Relaxed structures from a DFT study of Se on Sn's site in free-standing monolayer SnSe (puckered)

They can include metastable forms and reference structures, such as a clean host or a free molecule. Learned potentials proposed many of the starting structures, and made any amorphous part.

A slab (Se51Sn49, charge +2), relaxed in HSE06:
100
Lattice="20.9809 0 0 0 22.5508 0 0 0 19" pbc="T T F"
Se 18.898 20.813 7.82
Sn 0.045 17.909 7.905
Sn 4.168 22.46 7.863
Sn 12.489 0.07 8.026
Sn 16.626 0.188 7.972
Sn 8.394 4.593 8.016
Sn 4.287 4.742 8.012
Sn 8.351 0.105 8.053
Sn 12.538 4.594 8.051
Sn 16.776 4.552 8.13
Sn 20.907 4.648 8.137
Sn 16.8 9 8.146
Sn 0.002 9.054 8.125
Sn 4.208 9.1 8.108
Sn 8.428 9.117 8.109
Sn 4.215 13.523 8.116
Sn 16.773 13.522 8.135
Sn 20.96 13.493 8.105
Sn 4.21 18.009 8.083
Sn 8.397 18.049 8.108
Sn 16.771 18.12 8.112
Se 2.222 2.78 8.177
Se 6.283 2.755 8.2
Sn 12.616 9.037 8.152
Sn 8.444 13.574 8.162
Sn 12.64 13.557 8.177
Sn 12.569 18.157 8.159
Se 10.468 2.678 8.255
Se 14.638 2.702 8.255
Se 14.72 7.114 8.347
Se 2.104 7.222 8.328
Se 6.342 7.246 8.311
Se 10.494 7.2 8.322
Se 2.091 11.655 8.343
Se 2.109 16.114 8.285
Se 6.297 16.157 8.332
Se 18.849 16.206 8.318
Se 2.045 20.703 8.317
Se 6.243 20.72 8.256
Se 10.41 20.746 8.293
Se 14.655 20.774 8.264
Se 18.922 2.656 8.355
Se 18.916 7.107 8.365
Se 6.336 11.703 8.365
Se 10.571 11.706 8.392
Se 14.69 11.652 8.397
Se 18.848 11.661 8.368
Se 10.504 16.244 8.395
Se 14.72 16.325 8.448
Sn 0.02 0.116 8.527
Se 2.149 1.887 10.347
Sn 19.052 20.153 10.264
Se 4.089 0.517 10.553
Se 0.005 18.449 10.615
Se 12.534 0.409 10.709
Se 8.297 0.505 10.716
Se 16.661 0.473 10.651
Se 8.37 4.892 10.711
Se 12.56 4.92 10.734
Se 4.232 4.987 10.671
Se 16.821 4.813 10.822
Se 0.062 4.88 10.783
Se 4.224 9.433 10.787
Se 12.615 9.362 10.836
Se 16.795 9.368 10.814
Se 20.973 9.4 10.801
Se 8.434 9.454 10.791
Se 4.19 13.923 10.796
Se 16.773 13.94 10.808
Se 20.964 13.905 10.776
Se 8.434 13.958 10.833
Se 4.179 18.411 10.752
Se 8.322 18.503 10.785
Se 12.555 18.602 10.813
Se 16.973 18.786 10.833
Sn 10.396 2.343 10.929
Sn 14.583 2.34 10.933
Sn 6.303 2.517 10.874
Se 12.639 14.002 10.857
Sn 6.246 20.298 10.923
Sn 18.662 2.319 11.014
Sn 18.951 6.718 11.043
Sn 2.108 6.801 10.999
Sn 6.277 6.834 10.982
Sn 10.477 6.798 10.984
Sn 14.672 6.755 11.014
Sn 2.099 11.271 11.019
Sn 6.321 11.301 11.036
Sn 18.879 11.254 11.043
Sn 2.108 15.733 10.969
Sn 6.308 15.805 11.014
Sn 18.887 15.766 11.002
Sn 2.137 20.328 10.984
Sn 10.423 20.424 10.978
Sn 14.533 20.607 10.951
Sn 14.716 11.232 11.067
Sn 10.527 11.277 11.06
Sn 10.51 15.845 11.065
Sn 14.707 15.811 11.095
Se 20.251 22.192 11.18

A slab (Se51Sn49, charge +1, net moment 1 μB), relaxed in HSE06:
100
Lattice="20.9809 0 0 0 22.5508 0 0 0 19" pbc="T T F"
Sn 4.206 22.528 7.93
Sn 12.578 0.049 8.086
Sn 16.724 0.04 8.092
Sn 8.413 0.128 8.079
Sn 8.469 4.638 8.08
Sn 12.621 4.573 8.104
Sn 4.183 9.096 8.115
Sn 8.442 9.109 8.102
Sn 12.641 9.081 8.139
Sn 4.184 13.543 8.082
Sn 8.394 13.536 8.063
Sn 12.618 13.535 8.073
Sn 16.808 13.574 8.112
Sn 20.97 13.56 8.104
Sn 4.186 18.033 8.051
Sn 8.383 18.046 8.058
Sn 0.001 18.072 8.078
Sn 12.558 18.066 8.055
Sn 16.74 18.061 8.086
Se 6.324 2.807 8.228
Sn 16.787 4.534 8.185
Sn 20.89 4.631 8.241
Sn 4.32 4.765 8.161
Sn 16.823 9.019 8.152
Sn 0.005 9.058 8.153
Se 18.837 20.699 8.227
Se 6.28 20.77 8.24
Sn 20.901 0.017 8.262
Se 2.209 2.7 8.338
Se 10.511 2.711 8.281
Se 14.682 2.677 8.333
Se 6.284 7.195 8.291
Se 10.52 7.219 8.299
Se 14.726 7.176 8.338
Se 10.491 11.644 8.265
Se 2.082 11.673 8.314
Se 6.284 11.679 8.289
Se 14.726 11.672 8.299
Se 18.878 11.694 8.328
Se 2.089 16.191 8.287
Se 6.292 16.17 8.252
Se 10.454 16.197 8.275
Se 14.624 16.175 8.253
Se 18.892 16.219 8.284
Se 2.109 20.738 8.266
Se 14.662 20.707 8.281
Se 10.445 20.762 8.269
Se 18.904 2.662 8.389
Se 18.946 7.1 8.385
Se 2.096 7.206 8.352
Se 2.38 2.016 10.543
Se 8.372 0.522 10.742
Se 4.233 0.551 10.653
Se 4.194 13.936 10.749
Se 8.393 13.921 10.73
Se 12.575 13.916 10.729
Se 4.215 18.426 10.719
Se 16.704 18.379 10.742
Se 8.348 18.484 10.737
Se 12.523 18.468 10.721
Se 12.562 0.41 10.758
Se 16.727 0.394 10.769
Se 4.246 5.015 10.815
Se 8.408 4.964 10.765
Se 12.6 4.955 10.775
Se 4.203 9.449 10.783
Se 12.612 9.449 10.804
Se 16.808 9.424 10.805
Se 20.976 9.448 10.817
Se 8.405 9.453 10.762
Se 16.783 13.992 10.775
Se 20.975 13.955 10.769
Se 0.036 18.509 10.753
Se 20.754 0.114 10.938
Sn 6.437 2.541 10.894
Se 0.056 4.891 10.878
Se 16.793 4.9 10.853
Sn 10.512 11.346 10.949
Sn 6.296 15.803 10.925
Sn 10.503 15.774 10.944
Sn 14.697 15.874 10.937
Sn 2.123 20.328 10.937
Sn 6.281 20.288 10.891
Sn 10.476 20.366 10.933
Sn 18.931 20.397 10.911
Sn 10.523 2.331 10.956
Sn 14.659 2.278 11
Sn 2.108 6.833 11.026
Sn 14.72 6.805 11.015
Sn 6.312 6.891 10.979
Sn 10.541 6.852 10.969
Sn 2.096 11.325 10.989
Sn 6.308 11.325 10.966
Sn 14.717 11.315 10.979
Sn 18.891 11.32 11.002
Sn 2.101 15.801 10.96
Sn 18.874 15.853 10.955
Sn 14.67 20.277 10.954
Sn 18.847 2.19 11.056
Sn 18.925 6.743 11.07

A slab (Se51Sn49), relaxed in HSE06:
100
Lattice="20.9809 0 0 0 22.5508 0 0 0 19" pbc="T T F"
Se 1.546 2.319 7.645
Se 6.476 20.705 7.808
Sn 20.908 22.521 7.887
Sn 20.742 4.543 8.036
Sn 4.16 17.954 8.018
Sn 8.569 0.13 8.101
Sn 16.71 22.403 8.15
Sn 12.652 0.028 8.206
Sn 16.713 4.586 8.232
Sn 0.016 18.102 8.211
Se 18.721 2.674 8.33
Sn 12.635 4.639 8.295
Sn 0.01 13.54 8.343
Sn 4.197 13.469 8.32
Sn 12.537 17.94 8.331
Sn 8.394 18.077 8.253
Sn 16.81 18.089 8.28
Se 18.615 20.383 8.339
Se 2.184 20.919 8.31
Sn 4.203 0.322 8.402
Se 14.658 2.699 8.428
Sn 8.472 4.679 8.395
Sn 0.031 9.027 8.362
Sn 4.197 8.965 8.397
Sn 8.381 9.059 8.446
Sn 16.797 9.127 8.404
Sn 8.381 13.456 8.376
Sn 16.783 13.614 8.401
Se 2.105 16.162 8.419
Se 6.294 16.214 8.44
Se 14.608 20.598 8.431
Se 10.536 20.734 8.398
Se 6.435 2.732 8.548
Se 10.565 2.757 8.46
Se 18.857 7.221 8.519
Sn 12.595 9.139 8.452
Sn 12.591 13.635 8.471
Se 18.96 16.23 8.469
Se 2.093 7.142 8.575
Se 10.518 7.222 8.639
Se 14.697 7.265 8.588
Se 2.098 11.647 8.565
Se 6.264 11.611 8.612
Se 10.437 11.613 8.625
Se 18.883 11.719 8.591
Se 14.689 11.752 8.644
Se 14.524 16.028 8.558
Sn 4.222 4.437 8.678
Se 6.282 7.104 8.673
Se 10.383 16.153 8.663
Se 2.701 2.317 9.693
Sn 6.141 20.234 10.252
Se 20.768 0.179 10.542
Se 0.029 4.751 10.698
Se 4.186 18.599 10.674
Se 8.563 0.426 10.791
Se 16.749 0.354 10.802
Se 0.091 18.588 10.848
Se 12.632 0.384 10.877
Se 16.794 4.878 10.915
Se 16.659 18.283 10.946
Sn 18.901 2.174 10.978
Se 12.645 4.935 10.979
Se 20.966 9.424 11.03
Se 8.293 13.911 11.039
Se 0.047 14.002 11
Se 4.183 13.958 10.971
Se 12.504 18.468 10.975
Se 8.161 18.819 10.952
Sn 18.979 20.495 10.997
Sn 2.019 20.598 10.972
Sn 10.616 2.326 11.11
Sn 14.759 2.278 11.077
Se 8.448 4.895 11.083
Sn 18.995 6.626 11.144
Se 4.153 9.352 11.068
Se 8.379 9.412 11.105
Se 12.624 9.48 11.124
Se 16.813 9.451 11.075
Se 12.476 13.89 11.146
Se 16.849 14.056 11.053
Sn 2.105 15.832 11.098
Sn 6.249 15.812 11.128
Sn 14.692 20.23 11.119
Sn 10.601 20.537 11.079
Se 4.946 22.33 11.081
Sn 6.557 2.246 11.174
Sn 2.052 6.674 11.226
Sn 14.759 6.795 11.229
Sn 2.087 11.251 11.235
Sn 14.75 15.944 11.221
Sn 18.921 15.928 11.152
Se 4.278 4.99 11.299
Sn 10.548 6.785 11.287
Sn 6.27 11.225 11.284
Sn 10.503 11.347 11.29
Sn 14.723 11.333 11.304
Sn 18.904 11.309 11.252
Sn 10.448 15.709 11.313
Sn 6.33 6.842 11.355

A slab (Se51Sn49, charge -1, net moment 1 μB), relaxed in r2SCAN+rVV10:
100
Lattice="20.8404 0 0 0 22.4615 0 0 0 19" pbc="T T F"
Se 2.087 3.164 7.536
Sn 4.383 4.731 7.955
Sn 20.632 4.737 7.955
Sn 8.302 4.444 8.275
Sn 16.705 4.448 8.27
Sn 12.505 4.538 8.29
Se 2.088 7.257 8.316
Sn 4.194 9.13 8.254
Sn 8.387 9.142 8.346
Sn 12.505 9.057 8.335
Sn 16.624 9.143 8.346
Sn 20.82 9.132 8.254
Sn 8.327 22.376 8.425
Sn 16.683 22.375 8.422
Se 6.185 2.597 8.5
Se 10.429 2.645 8.526
Se 14.582 2.646 8.524
Se 18.83 2.604 8.487
Se 10.416 7.181 8.49
Se 14.596 7.181 8.489
Se 6.291 7.278 8.468
Se 18.721 7.281 8.464
Sn 0.002 13.619 8.477
Sn 4.171 13.619 8.479
Sn 8.355 13.578 8.487
Sn 12.505 13.621 8.53
Sn 16.657 13.58 8.485
Sn 12.505 17.91 8.526
Sn 12.504 22.445 8.461
Se 2.086 11.721 8.594
Se 6.244 11.711 8.606
Se 10.4 11.667 8.623
Se 14.61 11.668 8.62
Se 18.768 11.712 8.604
Sn 4.182 18.087 8.603
Sn 8.307 18.066 8.591
Sn 16.703 18.062 8.585
Sn 20.831 18.085 8.603
Sn 0.125 0.094 8.677
Sn 4.033 0.105 8.688
Se 10.462 16.035 8.703
Se 14.548 16.034 8.704
Se 18.76 16.146 8.748
Se 10.447 20.563 8.728
Se 14.564 20.564 8.724
Se 6.252 16.147 8.751
Se 2.086 16.181 8.767
Se 18.632 20.444 8.768
Se 2.086 20.507 8.788
Se 6.372 20.454 8.77
Se 2.067 1.941 9.55
Se 0.056 4.879 10.615
Se 4.113 4.872 10.614
Se 8.296 4.905 10.919
Se 16.718 4.904 10.915
Se 0.018 9.383 10.939
Se 4.155 9.383 10.939
Se 12.506 4.938 10.951
Sn 2.087 6.725 10.951
Se 8.329 9.384 11.019
Se 12.507 9.37 11.01
Se 16.682 9.387 11.019
Se 8.355 0.477 11.06
Se 12.507 0.476 11.095
Se 16.662 0.481 11.055
Sn 6.15 6.728 11.097
Sn 18.859 6.733 11.094
Sn 10.379 6.799 11.144
Sn 14.634 6.797 11.143
Sn 6.181 2.239 11.207
Sn 18.838 2.24 11.193
Sn 10.422 2.352 11.205
Sn 14.592 2.353 11.203
Sn 2.086 11.253 11.24
Se 12.504 13.762 11.182
Se 0.01 13.884 11.152
Se 4.161 13.885 11.154
Se 8.321 13.852 11.165
Se 16.691 13.852 11.163
Se 8.471 18.192 11.241
Se 16.538 18.188 11.237
Se 12.506 18.323 11.2
Se 4.378 0.11 11.336
Se 20.632 0.103 11.327
Sn 6.248 11.24 11.253
Sn 18.765 11.243 11.251
Sn 10.45 11.292 11.283
Sn 14.563 11.292 11.28
Se 4.2 18.386 11.274
Se 20.812 18.385 11.274
Sn 2.086 15.769 11.417
Sn 6.261 15.768 11.41
Sn 10.391 15.752 11.386
Sn 14.622 15.755 11.387
Sn 18.752 15.767 11.408
Sn 10.409 20.151 11.403
Sn 14.602 20.151 11.399
Sn 2.087 20.261 11.464
Sn 6.213 20.388 11.455
Sn 18.797 20.382 11.452

A slab (Se51Sn49, charge -1, net moment 1 μB), relaxed in r2SCAN+rVV10:
100
Lattice="20.8404 0 0 0 22.4615 0 0 0 19" pbc="T T F"
Sn 4.287 4.871 7.788
Se 2.17 3.083 7.968
Sn 12.538 0.034 8.109
Sn 8.279 4.507 8.13
Sn 20.737 4.684 8.113
Sn 12.519 8.997 8.148
Sn 4.182 9.148 8.093
Sn 8.435 9.122 8.077
Sn 20.771 9.108 8.128
Sn 8.388 13.532 8.082
Sn 4.161 13.554 8.12
Sn 12.546 13.55 8.116
Sn 4.158 17.996 8.149
Sn 8.354 18.004 8.064
Sn 12.521 17.967 8.084
Sn 16.673 17.981 8.134
Se 6.375 20.408 8.086
Sn 8.353 22.442 8.078
Sn 16.697 0.035 8.192
Se 6.091 2.749 8.243
Sn 12.468 4.51 8.178
Sn 16.72 4.477 8.223
Sn 16.628 9.048 8.196
Sn 16.649 13.539 8.168
Sn 20.81 13.568 8.18
Sn 20.814 18.036 8.231
Se 2.051 7.285 8.327
Se 6.327 7.328 8.335
Se 6.259 11.69 8.336
Se 6.269 16.127 8.333
Se 10.484 16.062 8.297
Se 14.588 16.084 8.336
Se 10.467 20.604 8.271
Se 10.364 2.635 8.359
Se 14.589 2.663 8.42
Se 10.422 7.146 8.376
Se 14.593 7.117 8.414
Se 14.608 11.628 8.401
Se 2.068 11.685 8.381
Se 10.462 11.666 8.353
Se 18.748 11.674 8.423
Se 2.065 16.136 8.411
Se 18.752 16.11 8.41
Se 14.612 20.636 8.376
Sn 0.01 0.003 8.497
Se 18.836 2.639 8.505
Se 18.726 7.201 8.452
Se 2.05 20.509 8.545
Se 18.747 20.613 8.472
Sn 4.073 22.44 8.47
Se 2.711 1.914 9.976
Se 4.19 5.178 10.476
Se 8.262 0.253 10.722
Se 8.377 9.469 10.741
Se 8.372 13.885 10.742
Se 12.486 18.372 10.736
Sn 6.356 20.168 10.687
Se 12.477 0.4 10.774
Sn 5.389 2.501 10.837
Se 0.053 4.947 10.753
Se 8.267 4.908 10.776
Se 12.461 4.882 10.833
Se 12.505 9.401 10.802
Se 20.834 9.446 10.799
Se 4.186 9.47 10.755
Se 0.003 13.916 10.847
Se 4.184 13.907 10.785
Se 12.537 13.882 10.777
Se 16.66 13.906 10.826
Se 4.274 18.319 10.831
Se 8.461 18.297 10.76
Se 16.613 18.288 10.771
Se 16.645 0.418 10.856
Se 16.672 4.895 10.872
Se 16.659 9.411 10.855
Se 20.806 18.327 10.891
Sn 10.269 2.137 11.005
Sn 10.359 6.745 11.04
Sn 2.028 6.893 10.983
Sn 6.291 6.899 10.994
Sn 2.086 11.314 11.042
Sn 6.29 11.325 11.002
Sn 10.467 11.324 11.024
Sn 6.283 15.764 11.004
Sn 10.462 15.764 10.959
Sn 14.619 15.827 11.024
Sn 14.596 20.168 11.034
Sn 10.412 20.349 10.956
Se 20.685 0.116 11.144
Sn 14.559 2.28 11.079
Sn 14.563 6.742 11.077
Sn 18.788 6.748 11.108
Sn 14.567 11.289 11.068
Sn 18.718 11.293 11.083
Sn 2.086 15.775 11.067
Sn 18.743 15.813 11.084
Se 4.547 22.137 11.141
Sn 18.815 2.16 11.178
Sn 2.152 20.212 11.212
Sn 18.83 20.332 11.176

A slab (Se51Sn49, charge -1, net moment 1 μB), relaxed in HSE06:
100
Lattice="20.9809 0 0 0 22.5508 0 0 0 19" pbc="T T F"
Sn 4.316 4.882 7.824
Se 2.187 3.092 8
Sn 8.488 9.146 8.121
Sn 4.204 9.177 8.133
Sn 4.186 13.592 8.149
Sn 8.439 13.575 8.115
Sn 12.605 18.014 8.119
Sn 8.408 18.065 8.097
Se 6.422 20.482 8.075
Sn 8.434 22.495 8.124
Sn 12.626 0.016 8.16
Sn 16.798 0.024 8.239
Sn 8.334 4.518 8.192
Sn 12.542 4.514 8.229
Sn 20.862 4.7 8.167
Sn 12.597 9.024 8.186
Sn 16.727 9.078 8.226
Sn 20.901 9.14 8.164
Sn 12.618 13.596 8.152
Sn 16.755 13.584 8.199
Sn 20.945 13.606 8.202
Sn 16.78 18.031 8.172
Sn 4.181 18.053 8.163
Se 6.119 2.766 8.284
Sn 16.818 4.491 8.272
Se 2.055 7.309 8.299
Se 6.366 7.344 8.304
Se 2.081 11.716 8.339
Se 6.295 11.721 8.299
Se 10.519 11.7 8.315
Se 10.542 16.115 8.27
Se 14.693 16.118 8.292
Se 6.3 16.186 8.297
Sn 20.953 18.101 8.267
Se 10.553 20.655 8.255
Se 10.43 2.634 8.364
Se 14.682 2.661 8.406
Se 14.682 7.139 8.399
Se 10.493 7.164 8.363
Se 18.837 7.224 8.418
Se 14.699 11.672 8.369
Se 18.873 11.704 8.382
Se 2.077 16.19 8.368
Se 18.887 16.165 8.369
Se 14.711 20.701 8.355
Se 18.873 20.688 8.442
Se 18.946 2.646 8.504
Se 2.058 20.604 8.512
Sn 4.11 22.521 8.5
Sn 20.968 22.542 8.521
Se 2.719 1.913 9.98
Se 4.212 5.207 10.502
Sn 6.37 20.216 10.666
Se 8.383 0.169 10.769
Se 12.567 0.38 10.826
Se 8.332 4.943 10.829
Se 0.023 4.994 10.799
Se 12.584 9.442 10.837
Se 4.208 9.5 10.793
Se 8.426 9.496 10.784
Se 20.97 9.477 10.835
Se 4.207 13.949 10.813
Se 8.414 13.929 10.775
Se 12.601 13.926 10.811
Se 16.714 18.32 10.809
Se 4.291 18.387 10.845
Se 8.489 18.373 10.793
Se 12.583 18.394 10.766
Se 16.748 0.404 10.903
Sn 5.354 2.548 10.858
Se 12.547 4.895 10.882
Se 16.771 4.913 10.919
Se 16.763 9.451 10.882
Se 16.778 13.948 10.857
Se 0.007 13.956 10.867
Sn 10.527 15.816 10.933
Se 20.955 18.396 10.926
Sn 10.463 20.432 10.946
Sn 10.348 2.112 11.007
Sn 10.436 6.775 11.029
Sn 2.018 6.938 10.953
Sn 6.341 6.937 10.964
Sn 14.658 11.337 11.033
Sn 18.836 11.339 11.041
Sn 2.094 11.357 11.001
Sn 6.327 11.365 10.966
Sn 10.532 11.368 10.987
Sn 2.093 15.824 11.023
Sn 6.319 15.814 10.967
Sn 14.709 15.889 10.984
Sn 18.863 15.857 11.041
Sn 14.683 20.204 11.011
Sn 14.651 2.28 11.063
Sn 14.652 6.765 11.063
Sn 18.886 6.797 11.079
Sn 18.958 20.4 11.146
Se 20.792 0.094 11.169
Sn 18.917 2.15 11.173
Sn 2.164 20.296 11.176
Se 4.603 22.205 11.157

A slab (Se51Sn49, charge -1, net moment 1 μB), relaxed in HSE06:
100
Lattice="20.9809 0 0 0 22.5508 0 0 0 19" pbc="T T F"
Se 2.1 3.183 7.568
Sn 4.401 4.76 8.022
Sn 20.779 4.767 8.028
Sn 8.363 4.478 8.322
Sn 16.816 4.482 8.324
Sn 12.591 4.566 8.335
Se 2.1 7.306 8.304
Sn 4.226 9.179 8.306
Sn 20.957 9.18 8.306
Se 6.336 7.317 8.44
Se 18.844 7.319 8.436
Sn 12.589 9.103 8.383
Sn 8.445 9.184 8.392
Sn 16.733 9.187 8.392
Se 6.236 2.627 8.494
Se 18.944 2.631 8.489
Se 10.502 2.668 8.508
Se 14.679 2.668 8.51
Se 10.49 7.222 8.483
Se 14.69 7.223 8.482
Sn 8.413 13.631 8.524
Sn 16.768 13.63 8.522
Sn 0.001 13.674 8.519
Sn 4.2 13.674 8.519
Sn 8.395 22.458 8.455
Sn 12.59 22.534 8.493
Sn 16.786 22.457 8.453
Se 10.466 11.717 8.602
Se 14.713 11.717 8.6
Se 2.101 11.775 8.572
Se 6.286 11.76 8.585
Se 18.896 11.759 8.585
Sn 12.59 13.675 8.582
Sn 12.591 17.966 8.557
Sn 8.362 18.137 8.624
Sn 16.82 18.138 8.624
Sn 4.209 18.157 8.636
Sn 20.971 18.156 8.636
Sn 0.132 0.102 8.68
Sn 4.068 0.101 8.687
Se 10.544 16.084 8.673
Se 14.637 16.083 8.674
Se 2.1 16.246 8.739
Se 6.291 16.217 8.724
Se 18.89 16.216 8.724
Se 6.44 20.518 8.742
Se 18.74 20.517 8.741
Se 10.524 20.64 8.704
Se 14.656 20.64 8.703
Se 2.1 20.602 8.755
Se 2.098 1.923 9.548
Se 0.046 4.934 10.682
Se 4.153 4.934 10.677
Sn 2.1 6.793 10.94
Se 8.358 4.935 10.967
Se 16.821 4.936 10.969
Se 12.589 4.962 10.998
Se 0.017 9.43 10.991
Se 4.184 9.43 10.991
Se 8.419 0.479 11.088
Se 12.589 0.485 11.124
Se 16.763 0.481 11.086
Sn 6.209 6.787 11.076
Sn 10.452 6.831 11.135
Sn 14.727 6.832 11.133
Sn 18.97 6.792 11.074
Se 8.383 9.432 11.062
Se 12.59 9.419 11.056
Se 16.797 9.432 11.062
Sn 6.243 2.244 11.193
Sn 18.939 2.247 11.187
Sn 10.495 2.365 11.183
Sn 14.685 2.363 11.184
Sn 2.101 11.313 11.219
Sn 6.295 11.299 11.234
Sn 18.886 11.296 11.233
Se 12.591 13.804 11.23
Se 0.011 13.944 11.193
Se 4.188 13.944 11.192
Se 8.37 13.914 11.2
Se 16.811 13.912 11.198
Se 12.591 18.385 11.231
Se 4.446 0.102 11.331
Se 20.735 0.106 11.323
Sn 10.522 11.347 11.263
Sn 14.656 11.349 11.262
Se 8.549 18.248 11.272
Se 16.632 18.25 11.271
Se 4.217 18.472 11.303
Se 20.961 18.472 11.303
Sn 2.1 15.839 11.391
Sn 6.303 15.833 11.384
Sn 10.46 15.819 11.358
Sn 14.721 15.816 11.358
Sn 18.877 15.832 11.383
Sn 10.486 20.218 11.379
Sn 14.695 20.219 11.377
Sn 2.099 20.346 11.432
Sn 6.254 20.471 11.426
Sn 18.926 20.472 11.425

A slab (Se51Sn49, charge -2), relaxed in r2SCAN+rVV10:
100
Lattice="20.8404 0 0 0 22.4615 0 0 0 19" pbc="T T F"
Sn 4.04 0.183 7.634
Sn 0.001 13.54 7.624
Sn 8.348 13.535 7.645
Sn 16.677 13.542 7.605
Sn 12.539 13.55 7.607
Sn 12.488 18.009 7.646
Sn 16.687 18.021 7.623
Sn 12.47 0.026 7.742
Sn 16.656 0.008 7.693
Sn 0.135 4.354 7.729
Sn 4.103 4.385 7.703
Sn 16.707 4.486 7.736
Sn 0.008 8.979 7.664
Sn 4.172 9.013 7.685
Sn 8.352 9.049 7.667
Sn 12.498 8.981 7.666
Sn 16.704 8.976 7.668
Sn 4.164 13.549 7.66
Sn 0.006 18.067 7.654
Sn 4.185 18.095 7.745
Sn 8.311 18.076 7.716
Sn 0.011 0.072 7.784
Se 2.159 2.505 7.779
Sn 12.433 4.503 7.781
Se 14.603 11.654 7.842
Se 18.773 11.655 7.849
Se 14.574 16.102 7.802
Se 18.78 16.147 7.841
Sn 8.241 0.034 7.937
Sn 8.191 4.421 7.873
Se 14.596 7.121 7.925
Se 18.779 7.114 7.933
Se 2.092 11.673 7.883
Se 6.243 11.672 7.893
Se 10.431 11.674 7.864
Se 2.097 16.187 7.9
Se 6.251 16.178 7.937
Se 10.377 16.16 7.876
Se 2.072 20.63 7.933
Se 14.557 20.622 7.919
Se 18.699 20.59 7.882
Se 18.787 2.608 7.976
Se 14.567 2.673 7.978
Se 2.093 7.142 7.96
Se 10.404 7.137 7.958
Se 6.289 7.212 7.952
Se 10.414 20.62 7.976
Se 10.354 2.642 8.093
Se 6.189 20.645 8.22
Se 6.117 2.574 8.297
Se 4.317 0.015 10.325
Se 12.53 9.438 10.305
Se 16.683 9.43 10.307
Se 20.835 9.434 10.314
Se 4.163 9.456 10.335
Se 8.37 9.485 10.318
Se 4.157 13.924 10.321
Se 8.341 13.896 10.304
Se 12.524 13.908 10.254
Se 16.688 13.922 10.252
Se 20.835 13.914 10.276
Se 12.518 18.308 10.295
Se 16.647 18.293 10.266
Se 20.838 18.406 10.304
Se 20.74 0.2 10.43
Se 12.527 0.389 10.407
Se 16.638 0.388 10.357
Se 0.057 4.839 10.394
Se 12.506 4.94 10.424
Se 16.69 4.894 10.385
Se 4.223 5.078 10.381
Se 4.149 18.338 10.419
Se 8.398 18.34 10.387
Se 8.314 4.976 10.488
Sn 2.068 11.308 10.545
Sn 10.468 11.345 10.529
Sn 14.611 11.312 10.509
Sn 18.749 11.315 10.513
Sn 10.457 15.77 10.536
Sn 18.751 15.812 10.507
Sn 14.616 15.868 10.482
Se 8.429 0.235 10.58
Sn 18.822 2.147 10.638
Sn 14.595 2.269 10.63
Sn 18.841 6.691 10.598
Sn 2.023 6.786 10.63
Sn 10.405 6.805 10.628
Sn 14.612 6.776 10.594
Sn 6.271 6.909 10.629
Sn 6.263 11.319 10.556
Sn 2.066 15.807 10.555
Sn 6.256 15.767 10.585
Sn 14.6 20.129 10.571
Sn 2.109 20.325 10.617
Sn 10.37 20.352 10.65
Sn 18.868 20.397 10.569
Sn 10.372 2.157 10.747
Sn 6.3 20.112 10.857
Sn 5.677 2.58 11.046
Se 3.162 1.769 11.395

A slab (Se51Sn49), relaxed in r2SCAN+rVV10:
100
Lattice="20.8404 0 0 0 22.4615 0 0 0 19" pbc="T T F"
Se 3.079 1.56 7.355
Sn 20.818 4.476 8.408
Sn 12.487 18.01 8.444
Sn 16.642 0.009 8.52
Sn 12.503 0.066 8.541
Sn 0.002 13.503 8.544
Sn 4.167 13.491 8.549
Sn 8.338 13.469 8.514
Sn 12.521 13.495 8.496
Sn 16.674 13.509 8.495
Sn 8.318 17.969 8.471
Sn 16.65 18.027 8.501
Sn 8.404 0.294 8.583
Sn 16.689 4.507 8.572
Sn 12.524 4.567 8.6
Sn 0.032 9.01 8.558
Sn 4.186 9.013 8.592
Sn 8.349 9.023 8.597
Sn 12.517 9.01 8.557
Sn 16.704 8.979 8.551
Sn 4.152 17.971 8.555
Sn 20.809 17.994 8.578
Se 6.133 20.86 8.648
Sn 20.761 0.104 8.719
Sn 4.209 4.604 8.742
Sn 8.311 4.569 8.67
Se 10.37 16.142 8.699
Se 14.542 16.132 8.683
Se 10.371 20.733 8.745
Se 18.776 2.613 8.817
Se 14.591 2.686 8.821
Se 14.607 7.118 8.811
Se 18.804 7.113 8.794
Se 2.083 11.633 8.824
Se 6.242 11.625 8.821
Se 10.427 11.607 8.773
Se 14.61 11.635 8.774
Se 18.755 11.645 8.784
Se 2.076 16.136 8.811
Se 6.246 16.109 8.78
Se 18.765 16.151 8.771
Se 14.554 20.62 8.765
Se 18.732 20.62 8.772
Se 10.413 2.686 8.873
Se 2.106 7.147 8.85
Se 6.258 7.146 8.921
Se 10.434 7.16 8.87
Se 2.068 20.593 8.9
Se 6.261 2.7 9.01
Sn 4.026 22.296 9.033
Se 2.1 2.747 9.192
Se 0.118 4.773 11.068
Se 12.488 13.923 11.139
Se 16.657 13.94 11.148
Se 16.624 18.325 11.144
Se 12.454 18.371 11.106
Se 8.286 18.458 11.102
Se 12.514 0.424 11.214
Se 16.647 0.39 11.188
Se 16.71 4.89 11.23
Se 12.549 9.417 11.213
Se 16.699 9.371 11.208
Se 20.827 9.419 11.217
Se 4.17 13.9 11.213
Se 8.348 13.876 11.173
Se 20.828 13.907 11.207
Se 4.205 18.404 11.217
Se 20.824 18.404 11.243
Se 8.351 0.427 11.265
Se 8.365 4.949 11.328
Se 12.523 4.915 11.263
Se 4.162 9.407 11.255
Se 8.364 9.436 11.251
Se 20.739 0.21 11.367
Se 4.121 0.492 11.444
Se 4.203 4.971 11.399
Sn 18.883 6.643 11.443
Sn 14.629 11.267 11.445
Sn 10.423 15.768 11.383
Sn 18.724 15.791 11.446
Sn 14.602 15.857 11.37
Sn 14.592 20.179 11.428
Sn 10.399 20.275 11.397
Sn 6.221 20.36 11.397
Sn 18.818 2.17 11.51
Sn 10.458 2.295 11.539
Sn 14.603 2.275 11.485
Sn 2.076 6.739 11.52
Sn 10.445 6.802 11.542
Sn 14.641 6.775 11.485
Sn 2.074 11.271 11.493
Sn 6.26 11.274 11.494
Sn 10.459 11.308 11.451
Sn 18.759 11.272 11.453
Sn 2.077 15.748 11.476
Sn 6.268 15.752 11.451
Sn 18.829 20.421 11.479
Sn 6.251 2.285 11.645
Sn 6.262 6.823 11.607
Sn 2.055 20.201 11.597
